Relaxed structures from a DFT study of CH3CCH adsorbed on Al/Ni-terminated NiAl(110) precovered with 12.8 Al per nm²

They can include metastable forms and reference structures, such as a clean host or a free molecule. Learned potentials proposed many of the starting structures, and made any amorphous part.

A slab (Al44C3H4Ni32), relaxed in rev-vdW-DF2 with the first 32 atoms held:
83
Lattice="9.9787 0 0 -3.3262 9.408 0 0 0 25" pbc="T T F"
Ni 0 0 6
Al 2.495 0 6
Ni 4.989 0 6
Al 7.484 0 6
Al -0.832 2.352 6
Ni 1.663 2.352 6
Al 4.158 2.352 6
Ni 6.652 2.352 6
Ni -1.663 4.704 6
Al 0.832 4.704 6
Ni 3.326 4.704 6
Al 5.821 4.704 6
Al -2.495 7.056 6
Ni 0 7.056 6
Al 2.495 7.056 6
Ni 4.989 7.056 6
Al 0.832 1.176 8.037
Ni 3.326 1.176 8.037
Al 5.821 1.176 8.037
Ni 8.316 1.176 8.037
Ni 0 3.528 8.037
Al 2.495 3.528 8.037
Ni 4.989 3.528 8.037
Al 7.484 3.528 8.037
Al -0.832 5.88 8.037
Ni 1.663 5.88 8.037
Al 4.158 5.88 8.037
Ni 6.653 5.88 8.037
Ni -1.663 8.232 8.037
Al 0.832 8.232 8.037
Ni 3.326 8.232 8.037
Al 5.821 8.232 8.037
Al 2.493 0.003 10.046
Al 7.496 0.016 10.027
Al 4.16 2.348 10.047
Al 9.137 2.337 10.028
Al 5.825 4.703 10.045
Al 7.48 7.057 10.048
Ni 1.663 2.372 10.072
Ni 6.636 2.363 10.073
Ni -1.643 4.711 10.073
Al 0.853 4.734 10.096
Ni 3.333 4.697 10.073
Al 2.473 7.025 10.095
Ni 4.97 7.05 10.07
Ni -0.008 7.06 10.074
Ni -3.308 9.397 10.074
Ni 1.664 9.388 10.07
Ni 8.316 1.177 12.039
Ni -0.048 3.462 12.017
Ni 5.027 3.499 12.038
Ni -1.7 8.261 12.041
Ni 3.375 8.296 12.013
Al 0.845 1.17 12.129
Ni 3.327 1.175 12.064
Al 5.809 1.181 12.127
Al 2.496 3.534 12.107
Al 7.473 3.536 12.126
Al -0.828 5.883 12.109
Al 4.154 5.876 12.103
Ni 6.649 5.878 12.06
Al 0.83 8.226 12.102
Al 5.833 8.223 12.125
Ni 1.665 5.882 12.455
Al 7.528 0.052 14.124
Al 9.107 2.296 14.13
Al 0.595 4.363 14.096
Al 5.79 4.858 14.147
Al 7.509 6.895 14.144
Al 2.727 7.398 14.095
Al 2.665 0.019 14.155
Al 3.993 2.332 14.151
Al 3.154 4.83 14.607
Al 0.166 6.927 14.61
Al 6.535 2.428 14.711
Al -3.204 9.326 14.71
C 1.242 5.319 15.731
C 2.118 6.469 15.773
H 0.939 4.899 16.704
H 3.273 7.822 17.032
C 2.526 7.02 17.121
H 1.649 7.433 17.649
H 2.945 6.224 17.76

A slab (Al44C3H4Ni32), relaxed in rev-vdW-DF2 with the first 32 atoms held:
83
Lattice="9.9787 0 0 -3.3262 9.408 0 0 0 25" pbc="T T F"
Ni 0 0 6
Al 2.495 0 6
Ni 4.989 0 6
Al 7.484 0 6
Al -0.832 2.352 6
Ni 1.663 2.352 6
Al 4.158 2.352 6
Ni 6.652 2.352 6
Ni -1.663 4.704 6
Al 0.832 4.704 6
Ni 3.326 4.704 6
Al 5.821 4.704 6
Al -2.495 7.056 6
Ni 0 7.056 6
Al 2.495 7.056 6
Ni 4.989 7.056 6
Al 0.832 1.176 8.037
Ni 3.326 1.176 8.037
Al 5.821 1.176 8.037
Ni 8.316 1.176 8.037
Ni 0 3.528 8.037
Al 2.495 3.528 8.037
Ni 4.989 3.528 8.037
Al 7.484 3.528 8.037
Al -0.832 5.88 8.037
Ni 1.663 5.88 8.037
Al 4.158 5.88 8.037
Ni 6.653 5.88 8.037
Ni -1.663 8.232 8.037
Al 0.832 8.232 8.037
Ni 3.326 8.232 8.037
Al 5.821 8.232 8.037
Al 2.493 0.004 10.047
Al 7.495 0.015 10.028
Al 4.16 2.348 10.046
Al 9.136 2.336 10.027
Al 5.825 4.703 10.047
Al 7.481 7.057 10.046
Ni 1.663 2.372 10.07
Ni 6.635 2.362 10.073
Ni -1.643 4.71 10.07
Al 0.854 4.735 10.095
Ni 3.335 4.7 10.074
Al 2.474 7.026 10.096
Ni 4.97 7.049 10.073
Ni -0.006 7.062 10.074
Ni -3.309 9.396 10.073
Ni 1.663 9.387 10.073
Ni 8.315 1.175 12.039
Ni -0.047 3.463 12.013
Ni 5.027 3.498 12.041
Ni -1.7 8.26 12.039
Ni 3.375 8.298 12.017
Al 0.844 1.171 12.127
Ni 3.326 1.176 12.064
Al 5.808 1.181 12.129
Al 2.497 3.534 12.102
Al 7.473 3.537 12.125
Al -0.826 5.883 12.103
Al 4.155 5.876 12.109
Ni 6.656 5.882 12.06
Al 0.83 8.226 12.107
Al 5.832 8.223 12.127
Ni 1.662 5.878 12.456
Al 7.526 0.055 14.13
Al 9.104 2.299 14.124
Al 0.6 4.361 14.095
Al 5.797 4.864 14.145
Al 7.516 6.901 14.148
Al 2.732 7.397 14.096
Al 2.661 0.019 14.151
Al 3.989 2.333 14.154
Al 3.161 4.832 14.608
Al 0.174 6.929 14.61
Al 6.532 2.433 14.709
Al -3.207 9.331 14.712
C 2.086 6.439 15.731
C 1.214 5.287 15.774
H 2.39 6.859 16.704
H 0.062 3.931 17.034
C 0.813 4.729 17.122
H 1.693 4.309 17.64
H 0.403 5.523 17.769

A slab (Al44C3H4Ni32), relaxed in rev-vdW-DF2 with the first 32 atoms held:
83
Lattice="9.9787 0 0 -3.3262 9.408 0 0 0 25" pbc="T T F"
Ni 0 0 6
Al 2.495 0 6
Ni 4.989 0 6
Al 7.484 0 6
Al -0.832 2.352 6
Ni 1.663 2.352 6
Al 4.158 2.352 6
Ni 6.652 2.352 6
Ni -1.663 4.704 6
Al 0.832 4.704 6
Ni 3.326 4.704 6
Al 5.821 4.704 6
Al -2.495 7.056 6
Ni 0 7.056 6
Al 2.495 7.056 6
Ni 4.989 7.056 6
Al 0.832 1.176 8.037
Ni 3.326 1.176 8.037
Al 5.821 1.176 8.037
Ni 8.316 1.176 8.037
Ni 0 3.528 8.037
Al 2.495 3.528 8.037
Ni 4.989 3.528 8.037
Al 7.484 3.528 8.037
Al -0.832 5.88 8.037
Ni 1.663 5.88 8.037
Al 4.158 5.88 8.037
Ni 6.653 5.88 8.037
Ni -1.663 8.232 8.037
Al 0.832 8.232 8.037
Ni 3.326 8.232 8.037
Al 5.821 8.232 8.037
Al 7.466 0.011 10.013
Ni 6.633 2.368 10.05
Al 9.133 2.365 10.012
Ni 9.962 0.011 10.064
Ni 1.657 2.35 10.07
Al 4.146 2.367 10.053
Ni -1.669 4.733 10.066
Al 0.837 4.726 10.07
Ni 3.308 4.717 10.086
Al 5.805 4.714 10.056
Al 2.473 7.042 10.069
Al -2.489 7.091 10.103
Ni -0.012 7.062 10.065
Ni 4.987 7.064 10.068
Al -0.863 9.388 10.102
Ni 1.632 9.405 10.064
Ni 8.27 1.212 11.948
Ni -0.054 3.495 12.014
Ni 3.333 8.293 12.008
Al 0.831 1.186 12.104
Ni 3.323 1.216 12.079
Al 5.805 1.2 12.117
Ni 4.98 3.539 12.066
Al 7.457 3.537 12.122
Al 2.457 3.551 12.116
Al -0.845 5.868 12.093
Al 4.122 5.908 12.114
Ni 6.614 5.874 12.09
Al 0.835 8.248 12.09
Al 5.803 8.229 12.101
Ni 1.638 5.895 12.214
Ni -1.701 8.246 12.429
Al 7.487 0.021 14.078
Al 9.138 2.328 14.088
Al 4.084 2.399 14.125
Al 5.743 4.762 14.131
Al 2.782 0.14 14.213
Al 0.627 4.431 14.158
Al 7.461 6.718 14.237
Al 2.693 7.329 14.154
Al 0.163 6.951 14.442
Al -3.231 9.322 14.423
Al 3.129 4.833 14.663
Al 6.617 2.382 14.766
C -2.471 7.962 15.849
C -1.645 9.093 15.888
H 6.975 7.672 16.771
H 1.947 1.554 16.96
C 1.901 0.47 17.153
H 2.875 0.188 17.59
H 1.122 0.271 17.907
